Relaxed structures: Pmmn Ag3Sn(001) on Cm ScAl3N4(010) [wurtzite (11-20)]

4 cells of Ag3Sn(001) on 2 of ScAl3N4(010), with [2-10] along [001]; the film is strained by +3.2% and −4.5% in the plane and +1.2% along its normal. The learned potential PET-MAD placed the film on the substrate, for up to three pairs of terminations. DFT then relaxed up to 6 Å on each side of the interface, with the rest of the substrate held and the rest of the film rigid, and the same atoms of each slab alone.

The interface (72 Ag, 72 Al, 96 N, 24 Sc and 24 Sn atoms), relaxed in r2SCAN+rVV10:
288
Lattice="-11.1839 0 0 -5.5923 -10.1111 0 0 0 48" pbc="T T F"
Sc -8.468 -5.122 7.121
Sc -2.876 -5.122 7.121
N -6.631 -0.705 7.202
N -1.039 -0.705 7.202
N -12.135 -5.64 7.404
N -6.543 -5.64 7.404
N -13.919 -8.177 7.487
N -8.327 -8.177 7.487
N -8.405 -3.184 7.482
N -2.813 -3.184 7.482
Al -13.763 -9.981 7.571
Al -8.171 -9.981 7.571
Al -12.369 -2.451 7.606
Al -6.777 -2.451 7.606
Al -12.293 -7.402 7.698
Al -6.701 -7.402 7.698
N -9.457 -5.697 8.815
N -3.865 -5.697 8.815
Sc -11.158 -0.051 8.797
Sc -5.566 -0.051 8.797
Al -14.947 -7.564 8.942
Al -9.355 -7.564 8.942
Al -11.202 -5.015 8.894
Al -5.61 -5.015 8.894
N -11.183 -3.051 8.949
N -5.591 -3.051 8.949
Al -9.316 -2.51 8.937
Al -3.724 -2.51 8.937
N -9.179 -0.597 8.935
N -3.587 -0.597 8.935
N -11.178 -8.078 8.992
N -5.586 -8.078 8.992
Al -13.936 -10.076 10.541
Al -8.344 -10.076 10.541
N -13.956 -8.103 10.546
N -8.364 -8.103 10.546
N -12.001 -5.588 10.538
N -6.409 -5.588 10.538
Sc -8.412 -5.071 10.473
Sc -2.82 -5.071 10.473
N -6.603 -0.631 10.473
N -1.012 -0.631 10.473
Al -12.09 -7.496 10.583
Al -6.498 -7.496 10.583
N -8.4 -2.994 10.561
N -2.808 -2.994 10.561
Al -12.14 -2.508 10.567
Al -6.548 -2.508 10.567
N -11.182 -8.033 12.127
N -5.59 -8.033 12.127
Al -14.914 -7.567 12.127
Al -9.322 -7.567 12.127
N -9.426 -5.697 12.127
N -3.834 -5.697 12.127
Al -11.147 -5.003 12.127
Al -5.555 -5.003 12.127
N -11.145 -3.044 12.127
N -5.553 -3.044 12.127
Al -9.278 -2.43 12.127
Al -3.686 -2.43 12.127
N -9.187 -0.528 12.127
N -3.595 -0.528 12.127
Sc -11.183 -0.002 12.127
Sc -5.591 -0.002 12.127
Al -13.943 -10.059 13.728
Al -8.351 -10.059 13.728
N -13.941 -8.099 13.728
N -8.349 -8.099 13.728
Al -12.074 -7.486 13.728
Al -6.482 -7.486 13.728
N -11.983 -5.584 13.728
N -6.391 -5.584 13.728
Sc -13.979 -5.057 13.728
Sc -8.387 -5.057 13.728
N -8.386 -2.977 13.728
N -2.794 -2.977 13.728
Al -12.117 -2.511 13.728
Al -6.525 -2.511 13.728
N -6.63 -0.641 13.728
N -1.038 -0.641 13.728
N -11.182 -8.033 15.329
N -5.59 -8.033 15.329
Al -14.914 -7.567 15.329
Al -9.322 -7.567 15.329
N -9.426 -5.697 15.329
N -3.834 -5.697 15.329
Al -11.147 -5.003 15.329
Al -5.555 -5.003 15.329
N -11.145 -3.044 15.329
N -5.553 -3.044 15.329
Al -9.278 -2.43 15.329
Al -3.686 -2.43 15.329
N -9.187 -0.528 15.329
N -3.595 -0.528 15.329
Sc -11.183 -0.002 15.329
Sc -5.591 -0.002 15.329
Al -13.943 -10.059 16.929
Al -8.351 -10.059 16.929
N -13.941 -8.099 16.929
N -8.349 -8.099 16.929
Al -12.074 -7.486 16.929
Al -6.482 -7.486 16.929
N -11.983 -5.584 16.929
N -6.391 -5.584 16.929
Sc -13.979 -5.057 16.929
Sc -8.387 -5.057 16.929
N -8.386 -2.977 16.929
N -2.794 -2.977 16.929
Al -12.117 -2.511 16.929
Al -6.525 -2.511 16.929
N -6.63 -0.641 16.929
N -1.038 -0.641 16.929
N -11.182 -8.033 18.53
N -5.59 -8.033 18.53
Al -14.914 -7.567 18.53
Al -9.322 -7.567 18.53
N -9.426 -5.697 18.53
N -3.834 -5.697 18.53
Al -11.147 -5.003 18.53
Al -5.555 -5.003 18.53
N -11.145 -3.044 18.53
N -5.553 -3.044 18.53
Al -9.278 -2.43 18.53
Al -3.686 -2.43 18.53
N -9.187 -0.528 18.53
N -3.595 -0.528 18.53
Sc -11.183 -0.002 18.53
Sc -5.591 -0.002 18.53
Al -13.94 -10.061 20.133
Al -8.354 -10.051 20.119
N -13.961 -8.093 20.136
N -8.365 -8.084 20.129
Al -12.09 -7.499 20.117
Al -6.494 -7.494 20.114
N -11.997 -5.593 20.117
N -6.394 -5.589 20.131
N -8.372 -3 20.106
N -2.787 -3.004 20.101
Al -12.123 -2.505 20.105
Al -6.524 -2.501 20.123
N -1.028 -0.626 20.148
Sc -13.992 -5.082 20.173
Sc -8.394 -5.079 20.163
N -6.611 -0.623 20.168
N -11.221 -8.058 21.698
N -5.617 -8.069 21.692
Al -14.957 -7.564 21.722
Al -9.378 -7.552 21.709
Al -11.17 -5.011 21.715
Al -5.569 -5.011 21.735
N -11.142 -3.047 21.672
N -5.557 -3.045 21.712
Al -9.272 -2.467 21.685
Al -3.688 -2.454 21.676
N -9.192 -0.561 21.712
N -3.618 -0.547 21.673
N -9.434 -5.678 21.795
N -3.837 -5.692 21.816
Sc -11.191 -0.035 21.793
Sc -5.608 -0.023 21.835
N -2.758 -3.065 23.238
Al -13.982 -10.061 23.314
Al -8.417 -10.034 23.274
N -14.014 -8.124 23.332
N -8.416 -8.088 23.297
Al -6.556 -7.556 23.264
Al -12.131 -7.528 23.308
N -6.434 -5.655 23.315
N -12.036 -5.626 23.29
N -8.338 -3.055 23.277
Al -12.133 -2.539 23.251
Al -6.524 -2.516 23.315
N -1.118 -0.674 23.373
Sc -14.019 -5.138 23.513
Sc -8.425 -5.137 23.49
N -6.687 -0.665 23.463
N -5.405 -3.161 24.727
N -11.062 -3.087 24.684
Al -9.369 -2.429 24.671
Al -3.707 -2.369 24.661
N -3.809 -0.555 24.693
N -5.704 -8.289 24.765
N -11.234 -8.184 24.777
Al -15.131 -7.656 24.837
Al -9.502 -7.577 24.841
Al -11.142 -4.954 24.803
Al -5.533 -5.036 24.818
N -9.389 -0.582 24.772
N -3.934 -5.855 25.099
N -9.511 -5.75 25.1
Sc -0.224 -0.223 25.107
Sc -5.713 -0.018 25.151
Sn -7.033 -7.868 26.579
Ag -12.914 -7.993 26.796
Ag -3.088 -0.068 26.813
Sn -8.83 -0.222 26.873
Sn -5.383 -2.852 26.987
Ag -10.907 -2.749 27.09
Sn -12.309 -5.294 27.236
Ag -6.655 -5.284 27.276
Ag -2.533 -2.757 27.294
Ag -9.415 -5.368 27.398
Ag -3.859 -5.349 27.385
Ag -8.124 -2.837 27.518
Ag -10.256 -8.058 27.842
Ag -4.505 -8.021 27.956
Ag -6.173 -0.418 27.985
Ag -0.536 -0.233 27.98
Ag -8.235 -9.287 29.524
Ag -12.334 -6.862 29.502
Ag -10.95 -4.239 29.527
Ag -4.056 -1.657 29.505
Ag -9.695 -1.622 29.526
Ag -6.738 -6.872 29.558
Ag -5.384 -4.239 29.629
Ag -13.773 -9.3 29.655
Ag -2.575 -4.267 29.91
Sn -8.194 -4.288 30.206
Ag -9.542 -6.747 30.292
Sn -3.942 -6.72 30.448
Ag -6.877 -1.777 30.409
Sn -1.294 -1.759 30.356
Sn -10.977 -9.306 30.467
Ag -5.414 -9.28 30.51
Sn -7.514 -8.046 32.129
Sn -11.708 -5.518 32.129
Sn -4.718 -2.99 32.129
Sn -8.912 -0.462 32.129
Ag -13.109 -8.045 32.189
Ag -6.119 -5.517 32.189
Ag -10.313 -2.989 32.189
Ag -3.323 -0.462 32.189
Ag -4.724 -8.051 33.064
Ag -10.309 -8.039 33.065
Ag -8.918 -5.523 33.064
Ag -3.319 -5.511 33.065
Ag -7.513 -2.983 33.065
Ag -1.927 -2.996 33.064
Ag -6.121 -0.468 33.064
Ag -0.523 -0.455 33.065
Ag -13.803 -9.302 34.737
Ag -8.216 -9.315 34.735
Ag -12.41 -6.787 34.735
Ag -6.813 -6.774 34.737
Ag -5.42 -4.259 34.735
Ag -11.007 -4.246 34.737
Ag -9.614 -1.732 34.735
Ag -4.017 -1.718 34.737
Ag -5.419 -9.312 35.612
Ag -9.613 -6.784 35.612
Ag -2.623 -4.256 35.612
Ag -6.817 -1.728 35.612
Sn -11.011 -9.311 35.672
Sn -4.02 -6.783 35.672
Sn -8.214 -4.255 35.672
Sn -1.224 -1.728 35.672
Sn -7.514 -8.043 37.332
Sn -11.708 -5.515 37.332
Sn -4.718 -2.987 37.332
Sn -8.912 -0.459 37.332
Ag -13.112 -8.041 37.422
Ag -6.122 -5.513 37.422
Ag -10.316 -2.985 37.422
Ag -3.326 -0.457 37.422
Ag -10.323 -8.06 38.263
Ag -4.712 -8.029 38.265
Ag -8.906 -5.501 38.265
Ag -3.333 -5.532 38.263
Ag -7.526 -3.005 38.263
Ag -1.916 -2.973 38.265
Ag -0.536 -0.477 38.263
Ag -6.11 -0.446 38.265
Ag -13.787 -9.297 39.986
Ag -8.227 -9.318 39.984
Ag -12.421 -6.79 39.984
Ag -6.797 -6.77 39.986
Ag -5.431 -4.262 39.984
Ag -10.991 -4.242 39.986
Ag -9.625 -1.735 39.984
Ag -4.001 -1.714 39.986
Ag -5.416 -9.312 40.703
Ag -9.61 -6.784 40.703
Ag -2.62 -4.256 40.703
Ag -6.814 -1.728 40.703
Sn -11.008 -9.31 40.915
Sn -4.018 -6.782 40.915
Sn -8.212 -4.255 40.915
Sn -1.222 -1.727 40.915

The strained slab of Pmmn Ag3Sn(001) alone (72 Ag and 24 Sn atoms), relaxed in r2SCAN+rVV10:
96
Lattice="-11.1839 0 0 -5.5923 -10.1111 0 0 0 28" pbc="T T F"
Sn -7.518 -8.016 7.013
Sn -11.712 -5.488 7.013
Sn -4.721 -2.961 7.013
Sn -8.915 -0.433 7.013
Ag -13.109 -8.016 7.211
Ag -6.12 -5.489 7.211
Ag -10.313 -2.961 7.211
Ag -3.323 -0.434 7.211
Ag -10.301 -8.008 7.896
Ag -4.734 -8.025 7.896
Ag -8.928 -5.497 7.895
Ag -3.312 -5.481 7.895
Ag -7.505 -2.953 7.894
Ag -1.937 -2.97 7.894
Ag -6.131 -0.442 7.896
Ag -0.515 -0.425 7.895
Ag -13.814 -9.294 9.64
Ag -8.209 -9.266 9.639
Ag -6.824 -6.767 9.64
Ag -12.402 -6.738 9.639
Ag -11.017 -4.239 9.64
Ag -5.412 -4.211 9.639
Ag -9.607 -1.682 9.639
Ag -4.028 -1.711 9.64
Sn -11.011 -9.281 10.535
Ag -5.419 -9.281 10.467
Ag -9.613 -6.754 10.468
Sn -4.021 -6.753 10.535
Sn -8.215 -4.226 10.535
Ag -2.622 -4.226 10.467
Ag -6.817 -1.698 10.467
Sn -1.225 -1.698 10.535
Sn -7.514 -8.018 12.226
Sn -11.708 -5.49 12.226
Sn -4.718 -2.963 12.226
Sn -8.912 -0.435 12.226
Ag -13.108 -8.018 12.286
Ag -6.119 -5.49 12.286
Ag -10.312 -2.962 12.286
Ag -3.322 -0.434 12.286
Ag -10.309 -8.011 13.162
Ag -4.723 -8.024 13.161
Ag -8.917 -5.496 13.161
Ag -3.319 -5.484 13.162
Ag -7.513 -2.956 13.162
Ag -1.927 -2.968 13.161
Ag -6.121 -0.441 13.161
Ag -0.523 -0.428 13.162
Ag -13.802 -9.274 14.835
Ag -8.216 -9.287 14.833
Ag -12.41 -6.76 14.833
Ag -6.812 -6.747 14.835
Ag -11.006 -4.219 14.835
Ag -5.42 -4.232 14.833
Ag -9.614 -1.704 14.833
Ag -4.016 -1.691 14.835
Ag -5.419 -9.284 15.709
Ag -9.613 -6.756 15.709
Ag -2.622 -4.229 15.709
Ag -6.816 -1.701 15.709
Sn -11.01 -9.284 15.769
Sn -4.02 -6.756 15.769
Sn -8.214 -4.228 15.769
Sn -1.224 -1.7 15.769
Sn -7.514 -8.015 17.429
Sn -11.708 -5.487 17.429
Sn -4.718 -2.96 17.429
Sn -8.912 -0.432 17.429
Ag -13.111 -8.013 17.52
Ag -6.121 -5.486 17.52
Ag -10.315 -2.958 17.52
Ag -3.325 -0.43 17.52
Ag -10.322 -8.033 18.36
Ag -4.712 -8.002 18.362
Ag -8.906 -5.474 18.362
Ag -3.332 -5.505 18.36
Ag -7.526 -2.977 18.36
Ag -1.916 -2.946 18.362
Ag -6.11 -0.418 18.362
Ag -0.536 -0.449 18.36
Ag -13.787 -9.27 20.083
Ag -8.227 -9.291 20.081
Ag -12.421 -6.763 20.081
Ag -6.797 -6.742 20.083
Ag -10.991 -4.215 20.083
Ag -5.431 -4.235 20.081
Ag -9.625 -1.707 20.081
Ag -4.001 -1.687 20.083
Ag -5.415 -9.285 20.8
Ag -9.609 -6.757 20.8
Ag -2.619 -4.229 20.8
Ag -6.813 -1.701 20.8
Sn -11.008 -9.283 21.012
Sn -4.018 -6.755 21.012
Sn -8.212 -4.227 21.012
Sn -1.222 -1.7 21.012
